Relaxed crystal structures

CrNbO4 (Cmmm), relaxed in r2SCAN+rVV10:
{"group": "Cmmm", "cell": {"a": 6.448, "b": 6.548, "c": 3.054}, "sites": [["Cr", "2a", 0, 0, 0], ["Nb", "2c", 0.5, 0, 0.5], ["O", "4h", 0.1959, 0, 0.5], ["O", "4i", 0, 0.3038, 0]]}

CrVO4 (Cc), relaxed in r2SCAN+rVV10:
{"group": "Cc", "cell": {"a": 5.739, "b": 9.028, "c": 5.338, "beta": 121.7}, "sites": [["Cr", "4a", 0, 0.131, 0], ["V", "4a", 0.0352, 0.3737, 0.539], ["O", "4a", 0.136, 0.2782, 0.3025], ["O", "4a", 0.1597, 0.2259, 0.8019], ["O", "4a", 0.3397, 0.476, 0.6966], ["O", "4a", 0.354, 0.0325, 0.1794]]}

MnVO4 (I41md), relaxed in r2SCAN+rVV10:
{"group": "I4_1md", "cell": {"a": 6.25, "c": 5.812}, "sites": [["Mn", "4a", 0, 0, 0], ["V", "4a", 0, 0, 0.4974], ["O", "8b", 0, 0.1938, 0.25], ["O", "8b", 0, 0.1993, 0.76]]}

MnVO4 (P21/c), relaxed in r2SCAN+rVV10:
{"group": "P2_1/c", "cell": {"a": 5.284, "b": 4.434, "c": 5.297, "beta": 113.69}, "sites": [["Mn", "2a", 0, 0, 0], ["V", "2d", 0.5, 0, 0.5], ["O", "4e", 0.1518, 0.1953, 0.3457], ["O", "4e", 0.3464, 0.6938, 0.6467]]}

MnVO4 (P-1), relaxed in r2SCAN+rVV10:
{"group": "P-1", "cell": {"a": 4.481, "b": 5.511, "c": 4.807, "alpha": 91.07, "beta": 92.3, "gamma": 84.65}, "sites": [["Mn", "2i", 0.4982, 0.6539, 0.2413], ["V", "2i", 0.048, 0.1611, 0.2503], ["O", "2i", 0.2578, 0.3672, 0.423], ["O", "2i", 0.223, 0.882, 0.4188], ["O", "2i", 0.7333, 0.3773, 0.0932], ["O", "2i", 0.7743, 0.8868, 0.0547]]}

MnNbO4 (I41md), relaxed in r2SCAN+rVV10:
{"group": "I4_1md", "cell": {"a": 6.672, "c": 5.949}, "sites": [["Mn", "4a", 0, 0, 0], ["Nb", "4a", 0, 0, 0.5091], ["O", "8b", 0, 0.3126, 0.0052], ["O", "8b", 0, 0.3026, 0.4972]]}

MnAsO4 (I41md), relaxed in r2SCAN+rVV10:
{"group": "I4_1md", "cell": {"a": 6.287, "c": 5.891}, "sites": [["Mn", "4a", 0, 0, 0], ["As", "4a", 0, 0, 0.5187], ["O", "8b", 0, 0.3079, 0.9946], ["O", "8b", 0, 0.3082, 0.5269]]}
